Relaxed surfaces of PClBe2 (I-42d)

Miller indices refer to the conventional cell with roughly a = 5.1 Å, c = 10.1 Å. A slab's termination, or an adsorbate's site, needn't be the most stable one. Unless it was free, the lattice is the bulk crystal's, which may come from another functional.

A (101) slab (12 Be, 6 Cl and 6 P atoms), relaxed in r2SCAN with the first 8 atoms held:
24
Lattice="5.0262 0 0 -2.5131 5.6847 0 0 0 26.4257" pbc="T T F"
Cl 0 2.352 11.328
Be 3.574 0.653 11.892
Cl 2.513 4.639 12.455
Be 1.257 2.853 13.195
P 2.513 1.241 13.583
Be -1.06 5.227 14.146
P 0 3.528 14.71
Be 3.77 1.915 15.097
Cl 0.113 4.473 6.885
Cl 0.005 1.264 7.946
Be -0.883 3.098 7.888
Be 1.224 5.061 8.629
P 2.516 3.465 9.064
Be 1.487 1.712 9.55
P 2.524 0.037 10.203
Be -1.282 4.139 10.629
Cl 0 0.118 15.706
Be 1.006 4.489 16.225
Cl 2.888 2.273 17.219
P 0.265 4.629 18.159
Be 1.748 0.746 18.391
Be -0.461 2.702 18.538
Be 1.765 5.561 19.157
P 0.401 1.349 19.793

A (101) slab (24 Be, 12 Cl and 12 P atoms), relaxed in r2SCAN with the first 18 atoms held:
48
Lattice="5.0262 0 0 0 11.3695 0 0 0 27.1651" pbc="T T F"
Be 3.574 0.653 11.328
Be 1.06 6.338 11.328
Cl 2.513 4.639 11.892
Cl 0 10.323 11.892
Be 1.257 2.853 12.631
Be 3.77 8.538 12.631
P 2.513 1.241 13.019
P 0 6.926 13.019
Be 3.966 5.227 13.583
Be 1.453 10.911 13.583
P 0 3.528 14.146
P 2.513 9.212 14.146
Be 3.77 1.915 14.534
Be 1.257 7.6 14.534
Cl 0 0.13 15.273
Cl 2.513 5.815 15.273
Be 1.06 4.116 15.837
Be 3.574 9.8 15.837
Cl 0.22 0.922 7.273
Cl 2.623 6.744 7.44
P 2.726 3.294 8.013
Be 0.907 7.242 8.246
Be 4.226 10.933 8.294
Be 1.699 4.945 8.359
Be 1.767 1.537 8.493
P 5.02 9.009 8.455
Be 3.892 7.445 9.193
Be 4.099 3.759 9.44
P 0.087 5.704 9.535
P 2.632 11.345 9.57
Be 1.353 9.744 9.879
Cl 4.986 2.372 10.731
Cl 2.535 7.965 10.777
Cl 2.472 2.397 16.434
Cl 0.022 8.173 16.388
Be 3.866 6.394 17.286
P 0.119 4.792 17.595
P 2.6 10.434 17.63
Be 1.586 1.009 17.725
Be 1.379 8.692 17.972
Be 4.28 3.231 18.672
P 2.507 7.128 18.71
Be 4.212 11.193 18.806
Be 1.713 5.205 18.871
Be 3.42 8.896 18.919
P 0.213 1.474 19.152
Cl 0.11 9.394 19.725
Cl 2.733 3.846 19.892

A (112) slab (16 Be, 8 Cl and 8 P atoms), relaxed in r2SCAN with the first 12 atoms held:
32
Lattice="6.2154 0 0 0 7.1081 0 0 0 25.3028" pbc="T T F"
P 2.151 0 10.578
P 5.259 1.777 10.578
Cl 2.151 3.554 10.578
Cl 5.259 5.331 10.578
Be 5.368 1.916 12.651
Be 2.26 6.969 12.651
Be 2.101 3.693 12.879
Be 5.209 5.192 12.879
Cl 0.119 0 13.494
Cl 3.226 1.777 13.494
P 0.119 3.554 13.494
P 3.226 5.331 13.494
Cl 3.957 0.077 7.272
Be 2.917 5.305 7.417
P 0.905 5.528 7.401
Be 3.08 1.834 7.474
Be 0.001 3.74 7.519
P 4.132 3.596 7.616
Cl 1.065 1.886 7.721
Be 1.072 5.791 9.385
Be 4.116 3.303 9.712
Be 1.071 1.709 10.026
Be 4.198 0.039 10.277
Be 0.092 0.073 15.587
Be 0.308 3.453 15.553
Be 3.253 5.37 15.613
Be 3.216 1.702 16.278
Cl 1.156 5.308 16.314
P 1.121 1.752 16.538
Cl 4.15 3.555 16.462
P 4.33 7.039 16.525
Be 5.746 0.964 17.444

A (213) slab (48 Be, 24 Cl and 24 P atoms), relaxed in r2SCAN with the first 36 atoms held:
96
Lattice="11.2389 0 0 -2.2478 12.226 0 0 0 24.8897" pbc="T T F"
P 0 0.973 10.409
P -1.124 7.086 10.409
Be 2.985 5.664 10.57
Be 1.861 11.777 10.57
Cl 1.124 4.339 10.877
Cl 0 10.452 10.877
Cl 3.372 1.593 11.346
Be 5.145 3.063 11.258
Cl 2.248 7.706 11.346
Be 4.021 9.176 11.258
Be 7.13 0.268 11.654
Be 6.006 6.381 11.654
P 4.496 4.959 11.815
P 3.372 11.072 11.815
Be 8.341 3.489 11.903
Be 7.218 9.602 11.903
P 6.743 2.213 12.284
P 5.619 8.326 12.284
Be 10.852 0.791 12.445
Be 9.729 6.904 12.445
Cl 7.867 5.579 12.752
Cl 6.743 11.692 12.752
Be 0.65 4.303 13.133
Be -0.474 10.416 13.133
Cl 10.115 2.832 13.221
Cl 8.991 8.945 13.221
Be 2.634 1.508 13.529
Be 1.51 7.621 13.529
P 1.124 0.086 13.69
P 0 6.199 13.69
Be 3.846 4.729 13.778
Be 2.722 10.842 13.778
P 2.248 3.452 14.159
P 1.124 9.565 14.159
Be 6.357 2.031 14.32
Be 5.233 8.144 14.32
Cl 0.103 5.063 7.016
Cl 10.191 2.006 7.178
Cl 8.741 7.633 7.188
Be 0.551 3.153 7.383
Cl 4.997 8.857 7.493
Cl -1.103 11.331 7.652
Be 1.476 6.28 7.814
Be 2.633 0.364 8.049
P 2.379 2.44 8.01
P 1.196 8.337 7.973
Be 3.311 7.842 8.119
Be 2.042 10.058 8.207
Be 3.871 3.849 8.298
P 3.344 5.815 8.486
P 2.361 12.001 8.491
Cl 5.727 3.163 8.827
Be 8.703 7.958 9.068
Be 9.881 1.996 9.243
Be 5.858 9.469 9.18
Be 7.195 4.506 9.317
Be 9.009 11.372 9.385
Cl 7.771 0.216 9.604
Cl 6.676 6.351 9.598
P 7.77 9.733 9.85
Be 3.881 11.316 9.767
P 8.982 3.73 9.893
Be 1.671 2.116 9.988
Be 0.523 8.325 10.065
Be -0.77 5.111 10.187
Cl 4.498 0.67 14.359
Cl 3.406 6.824 14.41
Cl 5.602 4.175 14.885
Be 7.263 5.482 14.902
Cl 4.488 10.28 14.917
Be 0.009 0.186 15.501
Be 10.088 6.227 15.51
P 6.644 7.459 15.676
Be 5.907 11.643 15.742
P 7.491 1.39 15.931
Be 8.203 8.87 16.002
Be 9.017 2.775 16.229
Be 2.575 3.349 16.238
Be 1.538 9.472 16.242
P 7.777 10.88 16.188
P 8.672 4.867 16.347
Cl -0.316 2.013 16.456
Cl -1.249 8.051 16.476
Be 6.901 5.827 17.143
Be 5.001 7.396 17.079
Be 5.926 1.219 17.332
Cl 1.838 5.013 17.317
Cl 0.555 10.964 17.286
P 3.873 2.15 17.491
P 3.039 8.355 17.455
Be 3.236 6.322 17.904
Be 4.089 0.103 18.055
Be 4.724 3.837 18.122
Be 3.553 10.097 18.368
P 5.232 5.762 18.489
P 3.7 12.004 18.857

A (100) slab (40 Be, 20 Cl and 20 P atoms), relaxed in r2SCAN with the first 24 atoms held:
80
Lattice="10.0524 0 0 5.0262 10.1981 0 0 0 26.2055" pbc="T T F"
Be 6.283 3.824 11.65
Be 11.309 3.824 11.65
Be 3.966 1.275 11.846
Be 8.992 1.275 11.846
Be 3.574 6.374 11.846
Be 8.6 6.374 11.846
Be 6.283 8.923 12.042
Be 11.309 8.923 12.042
P 0 0 13.103
P 5.026 0 13.103
Cl 2.513 2.55 13.103
Cl 7.539 2.55 13.103
Cl 5.026 5.099 13.103
Cl 10.052 5.099 13.103
P 7.539 7.649 13.103
P 12.565 7.649 13.103
Be 8.796 8.923 14.163
Be 13.822 8.923 14.163
Be 1.06 1.275 14.359
Be 6.087 1.275 14.359
Be 6.479 6.374 14.359
Be 11.505 6.374 14.359
Be 3.77 3.824 14.555
Be 8.796 3.824 14.555
Be 11.309 8.923 7.625
P 4.974 0.204 7.726
P 0.132 0.263 7.66
P 7.407 7.386 7.66
P 12.618 7.445 7.726
Cl 7.704 2.579 8.13
Cl 9.888 5.07 8.13
Be 8.813 8.853 8.074
Be 13.805 8.994 8.074
Cl 2.527 2.62 8.198
Cl 5.012 5.028 8.198
Be 6.283 8.923 8.209
Be 9.14 1.502 8.93
Be 8.452 6.147 8.93
Be 1.37 1.383 9.269
Be 6.17 6.266 9.269
Be 3.77 3.824 9.437
Be 8.796 3.824 9.4
Be 5.78 1.037 9.463
Be 11.811 6.612 9.463
Cl 2.446 0.076 10.623
Cl 7.465 0.084 10.609
P 10.044 2.523 10.552
P 5.002 2.568 10.612
P 2.538 5.08 10.612
P 7.547 5.126 10.552
Cl 5.093 7.573 10.623
Cl 10.127 7.565 10.609
Cl 7.548 0.052 15.492
Cl 10.044 7.597 15.492
Cl 5.037 7.703 15.506
Cl 7.528 10.144 15.506
P 5.02 2.508 15.639
P 10.102 2.575 15.645
P 7.49 5.073 15.645
P 12.571 5.14 15.639
Be 8.791 1.198 16.726
Be 8.801 6.451 16.726
Be 6.393 3.546 16.833
Be 11.199 4.102 16.833
Be 6.283 8.923 16.76
Be 4.632 1.145 17.11
Be 12.96 6.503 17.11
Be 10.84 1.885 17.558
Be 6.751 5.764 17.558
P 0.095 0.034 17.965
Cl 7.635 2.362 17.954
Cl 9.957 5.287 17.954
P 7.444 7.614 17.965
Cl 2.115 2.991 18.388
Cl 5.424 4.658 18.388
Be 11.309 8.923 18.514
Be 13.927 8.884 18.668
Be 8.691 8.963 18.668
P 4.979 0.225 18.891
P 12.612 7.424 18.891
